Relaxed point defects in Ca4GeN4 (P21/c)

Each is one defect in a periodic cell, named by the atoms that it adds and removes. Nearby atoms may have rearranged, and its site needn't be the most stable one. Unless it was free, the lattice is the bulk crystal's, which may come from another functional.

One interstitial P atom (Ca32Ge8N32P, charge -1), loosely relaxed in r2SCAN:
73
Lattice="9.232 -6.027 0.011 -9.232 -6.027 -0.011 4.9414 0 -9.947" pbc="T T T"
N 5.729 -7.455 -9.786
N 5.732 -1.502 -9.779
Ca 10.144 -7.588 -9.583
Ca 0.838 -7.576 -9.513
Ge 11.879 -5.218 -9.467
Ge 2.43 -5.123 -9.455
N 8.4 -6.249 -8.974
N 1.71 -9.701 -8.879
N -1.071 -6.162 -8.861
Ca 3.945 -8.664 -8.786
N 1.458 -3.679 -8.751
Ca 3.935 -2.508 -8.739
P 7.45 -4.819 -8.461
Ca -3.526 -5.56 -8.4
Ca 4.974 -5.633 -8.329
N 2.581 -6.493 -8.101
N 11.781 -6.546 -8.09
Ca -2.026 -8.17 -7.718
Ca 7.077 -7.907 -7.614
Ca 0.289 -5.085 -7.21
Ca 9.775 -5.019 -7.245
N 4.906 -9.533 -6.827
N 4.639 -3.533 -6.753
Ca 1.874 -8.474 -6.521
Ca 1.866 -2.529 -6.52
Ca 3.557 -11.575 -6.18
N -3.393 -6.708 -6.168
N -0.48 -8.838 -6.014
N 5.777 -6.679 -5.994
Ca 3.46 -5.543 -5.996
N -0.759 -3.086 -6.032
Ca 6.643 -4.541 -5.628
Ge 4.832 -8.206 -5.459
Ge 4.827 -2.159 -5.483
Ca -2.648 -4.526 -5.41
N 1.796 -10.468 -5.113
N 1.671 -4.495 -5.081
N 3.179 -7.565 -4.766
N 3.199 -1.466 -4.799
Ge 0.144 -9.77 -4.459
Ca -1.675 -7.46 -4.547
Ca 7.561 -7.454 -4.469
Ge 0.049 -3.823 -4.402
N 8.371 -5.298 -3.975
N 5.631 -8.963 -3.853
N 5.677 -2.898 -3.898
N -0.94 -5.333 -3.771
Ca 1.417 -0.409 -3.818
Ca 1.373 -6.513 -3.75
Ca 3.204 -9.567 -3.405
Ca 3.072 -3.469 -3.4
N 0.042 -2.479 -3.054
N -0.049 -8.507 -3.009
Ca -4.627 -6.935 -2.739
Ca 4.603 -6.93 -2.727
Ca 7.165 -3.988 -2.387
Ca -2.122 -3.898 -2.264
N -6.848 -5.506 -1.867
N 2.523 -5.51 -1.914
Ca -0.775 -6.553 -1.551
Ca 8.703 -6.563 -1.536
Ca 1.066 -9.488 -1.197
N 3.379 -8.382 -1.224
N 6.176 -5.968 -1.161
N 3.44 -2.304 -1.237
N -3.279 -5.89 -1.103
Ca 1.118 -3.59 -1.004
Ge -6.813 -6.897 -0.56
Ge 2.416 -6.879 -0.603
Ca 4.253 -4.42 -0.524
Ca -5.181 -4.484 -0.428
N -0.63 -10.617 -0.15
N -0.884 -4.477 -0.199

One interstitial P atom (Ca32Ge8N32P, charge +1), loosely relaxed in r2SCAN:
73
Lattice="9.232 -6.027 0.011 -9.232 -6.027 -0.011 4.9414 0 -9.947" pbc="T T T"
N 5.589 -1.38 -9.87
N 5.717 -7.575 -9.808
Ca 10.101 -7.68 -9.669
Ca 0.694 -7.567 -9.482
Ge 2.569 -5.241 -9.435
Ge 11.661 -5.204 -9.381
N 8.256 -6.451 -8.892
N -1.215 -6.012 -8.899
Ca 3.907 -8.437 -8.758
N 1.592 -3.738 -8.808
Ca 3.873 -2.588 -8.813
N 1.242 -9.763 -8.488
Ca 5.818 -5.476 -8.457
Ca -3.788 -5.379 -8.462
N 2.447 -6.583 -8.074
N 11.76 -6.586 -8.109
Ca -2.407 -7.823 -7.774
Ca 7.08 -8.188 -7.721
P 8.861 -3.484 -7.653
Ca 0.335 -5.148 -7.259
Ca 9.652 -5.856 -7.087
N 4.925 -3.465 -6.888
N 4.843 -9.516 -6.845
Ca 2.018 -8.555 -6.456
Ca 1.891 -2.64 -6.545
N 5.893 -6.658 -6.21
Ca 3.55 -5.536 -6.221
Ca 3.531 -11.607 -6.136
N -0.424 -8.769 -6.086
N -3.451 -6.604 -6.062
N -0.636 -3.058 -6.095
Ge 4.908 -8.139 -5.515
Ca 6.667 -4.496 -5.54
Ge 4.846 -2.151 -5.509
Ca -2.62 -4.505 -5.447
N 1.763 -10.544 -5.087
N 1.763 -4.5 -5.097
N 3.289 -7.48 -4.799
N 3.184 -1.549 -4.841
Ca 7.595 -7.476 -4.571
Ca -1.645 -7.422 -4.552
Ge 0.108 -3.819 -4.451
Ge 0.172 -9.856 -4.406
N 5.721 -8.881 -3.905
N -0.888 -5.321 -3.851
N 8.322 -5.305 -3.912
N 5.682 -2.902 -3.938
Ca 1.437 -6.487 -3.808
Ca 1.445 -0.499 -3.751
Ca 3.248 -9.572 -3.43
Ca 3.186 -3.532 -3.418
N 0.006 -8.504 -3.105
N -0.028 -2.459 -3.098
Ca -4.616 -6.96 -2.72
Ca 4.585 -6.905 -2.749
Ca -2.115 -3.967 -2.311
Ca 7.06 -3.891 -2.326
N -6.816 -5.465 -1.919
N 2.364 -5.533 -1.811
Ca -0.593 -6.526 -1.562
Ca 8.484 -6.504 -1.587
N 3.394 -8.43 -1.307
Ca 1.011 -9.526 -1.233
Ca 1.014 -3.431 -1.229
N 3.317 -2.301 -1.228
N -3.177 -5.96 -1.112
N 5.934 -5.8 -1.078
Ge 2.427 -6.988 -0.567
Ge -6.901 -6.813 -0.589
Ca -5.109 -4.509 -0.471
Ca 3.949 -4.527 -0.344
N -0.958 -10.422 -0.118
N -0.708 -4.585 -0.138

One interstitial P atom (Ca32Ge8N32P, charge +3), loosely relaxed in r2SCAN:
73
Lattice="9.232 -6.027 0.011 -9.232 -6.027 -0.011 4.9414 0 -9.947" pbc="T T T"
N 5.617 -1.382 -9.88
N 5.764 -7.456 -9.772
Ca 0.723 -7.571 -9.503
Ca 10.027 -7.556 -9.467
Ge 2.552 -5.204 -9.452
Ge 11.632 -5.161 -9.348
N -1.126 -6.111 -8.907
N 1.582 -3.67 -8.868
Ca 3.865 -2.543 -8.853
Ca 3.942 -8.41 -8.693
N 1.181 -9.848 -8.52
Ca -3.779 -5.405 -8.458
Ca 5.658 -5.356 -8.445
N 2.44 -6.566 -8.103
N 11.786 -6.53 -8.054
N 8.223 -5.568 -8.146
P 8.72 -3.952 -7.94
Ca -2.341 -7.935 -7.828
Ca 7.109 -7.959 -7.645
Ca 0.321 -5.072 -7.31
N 4.871 -9.557 -6.86
N 4.842 -3.512 -6.897
Ca 9.948 -5.884 -6.612
Ca 2.026 -2.704 -6.557
Ca 1.851 -8.656 -6.466
N -0.61 -9.338 -6.357
Ca 3.517 -5.633 -6.194
Ca 3.655 -11.599 -6.072
N -3.386 -6.665 -6.133
N 5.79 -6.717 -6.14
N -0.631 -3.011 -6.122
Ge 4.833 -8.221 -5.496
Ca 6.63 -4.61 -5.548
Ca -2.585 -4.528 -5.488
Ge 4.878 -2.178 -5.547
N 1.75 -4.514 -5.118
N 1.803 -10.599 -5.005
N 3.218 -1.543 -4.86
N 3.191 -7.583 -4.802
Ca -1.605 -7.529 -4.691
Ca 7.554 -7.533 -4.529
Ge 0.102 -3.829 -4.481
Ge 0.176 -10.009 -4.341
N 5.725 -2.914 -3.97
N 5.648 -8.957 -3.886
Ca 1.402 -6.475 -3.856
N -0.894 -5.376 -3.916
N 8.331 -5.408 -3.842
Ca 1.518 -0.604 -3.603
Ca 3.207 -3.52 -3.501
Ca 3.172 -9.555 -3.373
N 0.022 -8.554 -3.18
N -0.053 -2.507 -3.105
Ca 4.645 -6.952 -2.754
Ca -4.535 -6.945 -2.771
Ca -2.128 -3.966 -2.33
Ca 7.055 -3.932 -2.348
N 2.389 -5.491 -1.887
N -6.849 -5.382 -1.847
Ca -0.77 -6.519 -1.613
Ca 8.433 -6.532 -1.551
N 3.31 -2.261 -1.358
Ca 0.941 -9.568 -1.183
Ca 1.01 -3.418 -1.243
N 3.417 -8.328 -1.132
N -3.18 -5.964 -1.115
N 5.912 -5.856 -1.034
Ge 2.25 -6.968 -0.836
Ge -6.876 -6.806 -0.593
Ca 4.017 -4.42 -0.574
Ca -5.101 -4.486 -0.46
N -0.738 -4.561 -0.195
N -0.989 -10.376 -0.115

One interstitial P atom (Ca32Ge8N32P, charge +5), loosely relaxed in r2SCAN:
73
Lattice="9.232 -6.027 0.011 -9.232 -6.027 -0.011 4.9414 0 -9.947" pbc="T T T"
N 5.595 -1.39 -9.9
N 5.771 -7.489 -9.748
Ca 10.03 -7.652 -9.508
Ca 0.72 -7.47 -9.482
Ge 2.569 -5.214 -9.45
Ge 11.654 -5.246 -9.373
N -1.197 -6.035 -8.923
N 1.586 -3.696 -8.889
Ca 3.849 -2.554 -8.891
Ca 3.868 -8.445 -8.749
N 1.248 -9.73 -8.572
Ca -3.713 -5.411 -8.44
Ca 5.59 -5.407 -8.435
N 2.479 -6.555 -8.085
N 8.153 -5.116 -8.089
N 11.6 -6.541 -8.017
Ca 6.821 -1.918 -7.864
P 9.07 -3.857 -7.761
Ca 6.919 -8.196 -7.625
Ca 0.301 -5.062 -7.292
N 4.877 -9.527 -6.875
N 4.828 -3.497 -6.911
N -0.524 -8.829 -6.657
Ca 2.109 -2.751 -6.58
Ca 9.708 -6.202 -6.463
Ca 1.954 -8.555 -6.425
N -3.401 -6.66 -6.184
Ca 3.536 -5.615 -6.172
Ca 3.58 -11.613 -6.139
N 5.833 -6.707 -6.135
N -0.583 -2.916 -6.131
Ca 6.66 -4.57 -5.625
Ge 4.888 -2.162 -5.553
Ge 4.848 -8.206 -5.483
Ca -2.626 -4.563 -5.431
N 1.71 -10.622 -5.104
N 1.765 -4.5 -5.096
N 3.222 -7.563 -4.765
N 3.234 -1.549 -4.847
Ca -1.57 -7.513 -4.729
Ca 7.505 -7.546 -4.493
Ge 0.116 -3.796 -4.487
Ge 0.267 -10.078 -4.139
N 5.758 -2.904 -3.998
N 5.64 -8.97 -3.881
Ca 1.399 -6.456 -3.855
N -0.884 -5.359 -3.935
N 8.301 -5.406 -3.928
Ca 1.538 -0.682 -3.62
Ca 3.239 -3.549 -3.49
Ca 3.221 -9.599 -3.39
N 0.047 -8.569 -3.133
N -0.057 -2.495 -3.096
Ca -4.524 -6.98 -2.752
Ca 4.625 -6.957 -2.744
Ca 7.022 -3.937 -2.354
Ca -2.124 -3.97 -2.318
N 2.398 -5.515 -1.868
N -6.854 -5.421 -1.908
Ca -0.784 -6.528 -1.619
Ca 8.473 -6.545 -1.582
N 3.388 -8.378 -1.163
Ca 1.006 -3.444 -1.25
N 3.329 -2.301 -1.208
Ca 0.974 -9.613 -1.123
N -3.164 -5.986 -1.114
N 5.896 -5.873 -1.028
Ge 2.222 -7.022 -0.87
Ge -6.899 -6.796 -0.593
Ca -5.089 -4.51 -0.494
Ca 4.007 -4.47 -0.529
N -0.73 -4.575 -0.204
N -0.982 -10.445 -0.104

One interstitial P atom (Ca32Ge8N32P, atomic moments summing to 0.6 μB), loosely relaxed in r2SCAN:
73
Lattice="9.232 -6.027 0.011 -9.232 -6.027 -0.011 4.9414 0 -9.947" pbc="T T T"
N 5.72 -7.455 -9.799
N 5.722 -1.492 -9.776
Ca 10.12 -7.587 -9.566
Ca 0.836 -7.557 -9.505
Ge 11.85 -5.211 -9.452
Ge 2.444 -5.115 -9.46
N 1.656 -9.706 -8.856
N 8.314 -6.233 -8.932
N -1.075 -6.147 -8.856
Ca 3.92 -8.659 -8.791
N 1.47 -3.669 -8.76
Ca 3.925 -2.505 -8.737
Ca -3.539 -5.54 -8.403
P 7.483 -4.83 -8.435
Ca 4.981 -5.653 -8.339
N 2.614 -6.486 -8.11
N 11.744 -6.536 -8.07
Ca -2.066 -8.121 -7.7
Ca 7.048 -8.021 -7.614
Ca 0.297 -5.078 -7.212
Ca 9.829 -5.055 -7.164
N 4.929 -9.533 -6.846
N 4.7 -3.539 -6.773
Ca 1.864 -8.461 -6.519
Ca 1.853 -2.525 -6.519
Ca 3.579 -11.581 -6.166
N -3.39 -6.708 -6.165
N -0.503 -8.886 -6.03
N 5.805 -6.685 -6.047
Ca 3.477 -5.532 -6.004
N -0.755 -3.105 -6.04
Ca 6.655 -4.541 -5.591
Ge 4.846 -8.201 -5.476
Ge 4.84 -2.169 -5.484
Ca -2.645 -4.537 -5.395
N 1.807 -10.47 -5.11
N 1.681 -4.496 -5.089
N 3.196 -7.555 -4.779
N 3.209 -1.48 -4.806
Ge 0.149 -9.784 -4.453
Ca -1.665 -7.471 -4.549
Ca 7.579 -7.459 -4.494
Ge 0.055 -3.831 -4.407
N 8.385 -5.31 -3.954
N 5.641 -8.945 -3.862
N 5.679 -2.902 -3.89
Ca 1.379 -6.506 -3.761
N -0.933 -5.338 -3.775
Ca 1.433 -0.415 -3.804
Ca 3.204 -9.557 -3.406
Ca 3.059 -3.461 -3.409
N 0.051 -2.479 -3.067
N -0.026 -8.506 -3.027
Ca -4.625 -6.94 -2.728
Ca 4.62 -6.935 -2.735
Ca 7.169 -3.987 -2.381
Ca -2.121 -3.895 -2.269
N -6.844 -5.498 -1.861
N 2.513 -5.497 -1.911
Ca -0.784 -6.545 -1.564
Ca 8.687 -6.564 -1.537
Ca 1.054 -9.502 -1.201
N 3.381 -8.37 -1.203
N 3.43 -2.304 -1.208
N 6.138 -5.958 -1.137
N -3.268 -5.886 -1.104
Ca 1.1 -3.558 -1.039
Ge -6.82 -6.882 -0.551
Ge 2.382 -6.884 -0.648
Ca 4.262 -4.411 -0.581
Ca -5.171 -4.483 -0.434
N -0.665 -10.607 -0.152
N -0.864 -4.474 -0.197

One interstitial P atom (Ca32Ge8N32P, charge +2, atomic moments summing to 0.6 μB), loosely relaxed in r2SCAN:
73
Lattice="9.232 -6.027 0.011 -9.232 -6.027 -0.011 4.9414 0 -9.947" pbc="T T T"
N 5.573 -1.42 -9.903
N 5.748 -7.579 -9.775
Ca 10.069 -7.708 -9.61
Ca 0.72 -7.547 -9.518
Ge 2.56 -5.253 -9.457
Ge 11.644 -5.228 -9.363
N -1.244 -6.031 -8.924
N 1.569 -3.746 -8.86
Ca 3.825 -2.596 -8.852
Ca 3.879 -8.493 -8.766
N 1.292 -9.797 -8.456
Ca -3.687 -5.42 -8.47
Ca 5.672 -5.429 -8.443
N 2.471 -6.593 -8.095
N 11.627 -6.611 -8.064
N 7.885 -4.633 -7.999
Ca 6.75 -1.969 -7.859
P 8.919 -3.367 -7.768
Ca 6.968 -8.24 -7.671
Ca 0.306 -5.151 -7.291
N 4.878 -9.539 -6.86
N 4.781 -3.507 -6.896
Ca 9.793 -5.661 -6.826
Ca 1.942 -2.672 -6.546
Ca 2.057 -8.578 -6.434
N 5.88 -6.715 -6.194
Ca 3.538 -5.581 -6.199
Ca 3.593 -11.656 -6.147
N -0.366 -9.009 -6.113
N -3.425 -6.681 -6.143
N -0.686 -3.118 -6.123
Ca 6.71 -4.561 -5.675
Ge 4.904 -8.184 -5.491
Ge 4.848 -2.199 -5.532
Ca -2.618 -4.572 -5.433
N 1.825 -10.598 -5.063
N 1.745 -4.536 -5.108
N 3.285 -7.529 -4.769
N 3.208 -1.567 -4.833
Ca -1.613 -7.512 -4.645
Ca 7.594 -7.523 -4.572
Ge 0.093 -3.868 -4.472
Ge 0.213 -9.927 -4.38
N 5.714 -2.939 -3.982
N 5.706 -8.938 -3.893
N -0.898 -5.389 -3.873
N 8.359 -5.373 -3.944
Ca 1.422 -6.52 -3.821
Ca 1.473 -0.568 -3.722
Ca 3.255 -9.615 -3.415
Ca 3.19 -3.558 -3.449
N 0.01 -8.557 -3.115
N -0.031 -2.515 -3.121
Ca -4.588 -7.005 -2.749
Ca 4.611 -6.935 -2.746
Ca 7.051 -3.966 -2.388
Ca -2.112 -3.993 -2.318
N -6.83 -5.481 -1.921
N 2.364 -5.556 -1.844
Ca -0.663 -6.561 -1.597
Ca 8.486 -6.54 -1.599
N 3.4 -8.457 -1.271
Ca 0.993 -9.586 -1.219
Ca 1.003 -3.467 -1.241
N 3.315 -2.329 -1.244
N -3.177 -5.99 -1.133
N 5.884 -5.854 -1.028
Ge 2.378 -7.023 -0.664
Ge -6.907 -6.839 -0.606
Ca -5.115 -4.547 -0.491
Ca 3.919 -4.497 -0.367
N -0.74 -4.589 -0.188
N -0.958 -10.489 -0.121

One interstitial P atom (Ca32Ge8N32P, charge +4, atomic moments summing to 0.6 μB), loosely relaxed in r2SCAN:
73
Lattice="9.232 -6.027 0.011 -9.232 -6.027 -0.011 4.9414 0 -9.947" pbc="T T T"
N 5.611 -1.4 -9.883
N 5.764 -7.49 -9.762
Ca 10.035 -7.627 -9.501
Ca 0.733 -7.526 -9.509
Ge 2.557 -5.214 -9.452
Ge 11.646 -5.213 -9.36
N -1.157 -6.091 -8.909
N 1.584 -3.687 -8.876
Ca 3.858 -2.556 -8.864
Ca 3.889 -8.443 -8.729
N 1.238 -9.785 -8.5
Ca -3.709 -5.41 -8.451
Ca 5.616 -5.398 -8.439
N 2.461 -6.564 -8.094
N 8.124 -5.217 -8.139
N 11.662 -6.544 -8.029
P 8.895 -3.798 -7.859
Ca -2.38 -7.943 -7.839
Ca 6.972 -8.139 -7.629
Ca 0.32 -5.077 -7.299
N 4.901 -9.534 -6.877
N 4.837 -3.503 -6.907
Ca 9.814 -5.94 -6.57
Ca 2.034 -2.701 -6.561
N -0.545 -9.127 -6.388
Ca 1.917 -8.594 -6.434
N -3.392 -6.664 -6.16
Ca 3.53 -5.614 -6.183
Ca 3.626 -11.607 -6.116
N 5.82 -6.713 -6.142
N -0.639 -3.005 -6.124
Ca 6.664 -4.587 -5.617
Ge 4.883 -2.175 -5.55
Ge 4.85 -8.209 -5.487
Ca -2.606 -4.552 -5.442
N 1.755 -4.504 -5.11
N 1.788 -10.599 -5.044
N 3.232 -1.543 -4.853
N 3.217 -7.567 -4.78
Ca -1.594 -7.522 -4.697
Ca 7.541 -7.533 -4.524
Ge 0.106 -3.816 -4.479
Ge 0.224 -10.005 -4.278
N 5.74 -2.918 -3.986
N 5.648 -8.96 -3.88
Ca 1.4 -6.466 -3.859
N -0.887 -5.367 -3.91
N 8.337 -5.397 -3.918
Ca 1.524 -0.623 -3.632
Ca 3.22 -3.53 -3.494
Ca 3.203 -9.579 -3.379
N 0.033 -8.554 -3.15
N -0.051 -2.494 -3.103
Ca -4.536 -6.969 -2.765
Ca 4.634 -6.952 -2.753
Ca 7.041 -3.951 -2.365
Ca -2.127 -3.963 -2.318
N 2.389 -5.515 -1.878
N -6.854 -5.415 -1.872
Ca -0.78 -6.53 -1.624
Ca 8.477 -6.542 -1.57
Ca 1.003 -3.442 -1.251
N 3.32 -2.295 -1.288
Ca 0.946 -9.602 -1.172
N 3.403 -8.364 -1.149
N -3.175 -5.974 -1.12
N 5.898 -5.864 -1.024
Ge 2.226 -7.013 -0.864
Ge -6.884 -6.817 -0.594
Ca -5.101 -4.513 -0.472
Ca 3.998 -4.457 -0.539
N -0.739 -4.572 -0.2
N -0.98 -10.431 -0.105

One interstitial Ni atom (Ca32Ge8N32Ni, charge +2, atomic moments summing to 1.7 μB), loosely relaxed in r2SCAN:
73
Lattice="9.232 -6.027 0.011 -9.232 -6.027 -0.011 4.9414 0 -9.947" pbc="T T T"
N 5.695 -7.432 -9.765
N 5.639 -1.422 -9.84
Ca 10.032 -7.56 -9.478
Ca 0.757 -7.538 -9.526
Ge 2.545 -5.19 -9.443
Ge 11.689 -5.178 -9.378
N -1.132 -6.105 -8.879
N 1.576 -3.675 -8.842
Ca 3.868 -2.528 -8.838
N 1.304 -9.779 -8.729
Ca 3.896 -8.472 -8.731
N 8.145 -5.844 -8.678
Ca -3.699 -5.442 -8.446
Ca 5.577 -5.424 -8.395
N 2.45 -6.559 -8.102
N 11.739 -6.533 -8.035
Ni 8.808 -4.159 -7.9
Ca -2.278 -8.008 -7.767
Ca 7.014 -8.084 -7.657
Ca 0.321 -5.061 -7.292
N 4.92 -9.564 -6.883
N 4.777 -3.512 -6.847
Ca 9.794 -6.018 -6.664
Ca 1.765 -8.665 -6.535
Ca 2.071 -2.718 -6.545
N -0.724 -9.268 -6.247
Ca 3.484 -5.663 -6.171
Ca 3.607 -11.595 -6.116
N -3.389 -6.685 -6.143
N 5.786 -6.722 -6.121
N -0.642 -2.997 -6.099
Ge 4.813 -8.242 -5.501
Ca 6.555 -4.586 -5.483
Ca -2.607 -4.549 -5.453
Ge 4.861 -2.164 -5.506
N 1.728 -10.635 -5.104
N 1.741 -4.522 -5.103
N 3.153 -7.626 -4.839
N 3.207 -1.523 -4.824
Ca -1.625 -7.519 -4.626
Ge 0.096 -9.968 -4.468
Ca 7.508 -7.536 -4.491
Ge 0.1 -3.821 -4.464
N 5.6 -8.988 -3.879
N -0.9 -5.358 -3.893
N 8.309 -5.412 -3.901
N 5.691 -2.902 -3.911
Ca 1.407 -6.495 -3.803
Ca 1.469 -0.559 -3.645
Ca 3.167 -3.531 -3.459
Ca 3.071 -9.576 -3.417
N 0.038 -8.572 -3.196
N -0.032 -2.501 -3.088
Ca 4.568 -7.001 -2.691
Ca -4.582 -6.939 -2.737
Ca -2.134 -3.962 -2.311
Ca 7.113 -3.951 -2.343
N 2.427 -5.493 -1.89
N -6.849 -5.406 -1.85
Ca -0.717 -6.506 -1.572
Ca 8.496 -6.515 -1.543
N 3.327 -2.276 -1.253
Ca 0.999 -9.468 -1.174
Ca 1.031 -3.444 -1.214
N -3.181 -5.934 -1.119
N 6.011 -5.926 -1.077
N 3.352 -8.302 -1.045
Ge -6.876 -6.81 -0.567
Ge 2.345 -6.798 -0.552
Ca 4.127 -4.438 -0.623
Ca -5.116 -4.457 -0.457
N -0.745 -4.541 -0.177
N -0.885 -10.45 -0.135

One interstitial Ni atom (Ca32Ge8N32Ni, charge +4), loosely relaxed in r2SCAN:
73
Lattice="9.232 -6.027 0.011 -9.232 -6.027 -0.011 4.9414 0 -9.947" pbc="T T T"
N 5.611 -1.426 -9.864
N 5.758 -7.496 -9.774
Ca 10.035 -7.645 -9.503
Ca 0.74 -7.53 -9.53
Ge 2.548 -5.224 -9.468
Ge 11.662 -5.229 -9.36
N -1.154 -6.127 -8.892
N 1.574 -3.712 -8.867
Ca 3.856 -2.557 -8.858
Ca 3.902 -8.473 -8.767
N 1.28 -9.755 -8.689
Ca 5.572 -5.409 -8.453
Ca -3.678 -5.449 -8.448
N 8.084 -5.297 -8.208
N 2.474 -6.585 -8.109
N 11.646 -6.567 -8.028
Ca 6.913 -1.995 -7.798
Ni 9.001 -3.92 -7.716
Ca 6.967 -8.127 -7.64
Ca 0.315 -5.096 -7.287
N 4.876 -9.534 -6.881
N 4.826 -3.515 -6.903
Ca 2.04 -2.722 -6.572
Ca 1.969 -8.616 -6.465
Ca 9.785 -6.056 -6.543
N -0.597 -9.124 -6.195
N -3.399 -6.681 -6.182
Ca 3.517 -5.618 -6.187
Ca 3.603 -11.614 -6.132
N 5.806 -6.711 -6.149
N -0.635 -2.981 -6.13
Ca 6.628 -4.589 -5.584
Ge 4.864 -2.178 -5.55
Ge 4.844 -8.216 -5.49
Ca -2.616 -4.548 -5.458
N 1.766 -10.605 -5.076
N 1.741 -4.509 -5.113
N 3.209 -1.543 -4.857
N 3.21 -7.569 -4.793
Ca -1.649 -7.486 -4.633
Ca 7.526 -7.525 -4.514
Ge 0.096 -3.805 -4.483
Ge 0.156 -9.943 -4.404
N 5.702 -2.919 -3.972
N 5.64 -8.962 -3.89
Ca 1.379 -6.477 -3.873
N 8.336 -5.391 -3.931
N -0.905 -5.347 -3.914
Ca 1.494 -0.584 -3.644
Ca 3.199 -3.53 -3.483
Ca 3.164 -9.594 -3.398
N 0.023 -8.543 -3.158
N -0.052 -2.49 -3.105
Ca -4.588 -6.974 -2.755
Ca 4.621 -6.96 -2.747
Ca 7.039 -3.968 -2.371
Ca -2.141 -3.959 -2.321
N 2.392 -5.526 -1.894
N -6.85 -5.438 -1.861
Ca 8.474 -6.555 -1.567
Ca -0.778 -6.534 -1.628
Ca 0.997 -3.452 -1.253
N 3.308 -2.319 -1.257
Ca 0.938 -9.612 -1.214
N 3.397 -8.376 -1.154
N -3.188 -5.972 -1.137
N 5.913 -5.894 -1.029
Ge 2.225 -7.018 -0.87
Ge -6.893 -6.84 -0.58
Ca -5.12 -4.522 -0.466
Ca 3.996 -4.461 -0.509
N -0.752 -4.574 -0.209
N -0.945 -10.478 -0.12

One interstitial Ni atom (Ca32Ge8N32Ni), relaxed in r2SCAN:
73
Lattice="9.232 -6.027 0.011 -9.232 -6.027 -0.011 4.9414 0 -9.947" pbc="T T T"
N 5.703 -7.535 -9.831
N 5.642 -1.422 -9.831
Ca 10.09 -7.619 -9.591
Ca 0.79 -7.517 -9.484
Ge 2.591 -5.181 -9.435
Ge 11.743 -5.168 -9.414
N -1.187 -6.02 -8.871
N 1.556 -9.661 -8.796
Ca 3.9 -8.529 -8.837
N 8.196 -6.332 -8.849
N 1.589 -3.704 -8.788
Ca 3.892 -2.54 -8.782
Ca -3.679 -5.466 -8.445
Ca 5.665 -5.515 -8.429
N 2.585 -6.535 -8.103
N 11.711 -6.541 -8.074
Ca 7.07 -8.154 -7.71
Ca -2.268 -8 -7.701
Ni 0.039 -9.338 -7.61
Ca 0.338 -5.131 -7.247
Ca 9.607 -5.643 -7.084
N 4.782 -9.498 -6.81
N 4.859 -3.49 -6.846
Ca 2.195 -8.594 -6.502
Ca 1.876 -2.592 -6.532
N 5.907 -6.671 -6.179
Ca 3.536 -5.524 -6.181
Ca 3.519 -11.61 -6.148
N -3.45 -6.636 -6.102
N -0.677 -3.083 -6.095
N -0.831 -9.045 -6.034
Ge 4.919 -8.129 -5.48
Ge 4.83 -2.151 -5.488
Ca -2.639 -4.516 -5.438
Ca 6.589 -4.512 -5.439
N 1.738 -10.505 -5.098
N 1.745 -4.499 -5.105
N 3.293 -7.472 -4.769
N 3.176 -1.525 -4.818
Ge 0.099 -9.834 -4.455
Ca 7.606 -7.477 -4.541
Ca -1.687 -7.445 -4.521
Ge 0.099 -3.825 -4.453
N 5.719 -8.889 -3.884
N 5.632 -2.894 -3.88
Ca 1.436 -6.489 -3.794
N -0.903 -5.32 -3.85
N 8.335 -5.323 -3.849
Ca 1.436 -0.452 -3.743
Ca 3.228 -9.553 -3.411
Ca 3.161 -3.524 -3.39
N -0.005 -8.487 -3.11
N 0.019 -2.47 -3.107
Ca -4.642 -6.941 -2.692
Ca 4.592 -6.891 -2.702
Ca -2.103 -3.933 -2.299
Ca 7.074 -3.916 -2.286
N -6.758 -5.47 -1.906
N 2.423 -5.5 -1.83
Ca -0.627 -6.506 -1.57
Ca 8.501 -6.515 -1.558
Ca 1.039 -9.515 -1.246
N 3.396 -8.39 -1.245
Ca 1.047 -3.427 -1.205
N 3.345 -2.297 -1.182
N -3.17 -5.9 -1.113
N 6.026 -5.89 -1.092
Ge 2.419 -6.92 -0.551
Ge -6.866 -6.818 -0.557
Ca -5.103 -4.476 -0.444
Ca 4.031 -4.461 -0.283
N -0.786 -10.537 -0.165
N -0.708 -4.521 -0.163
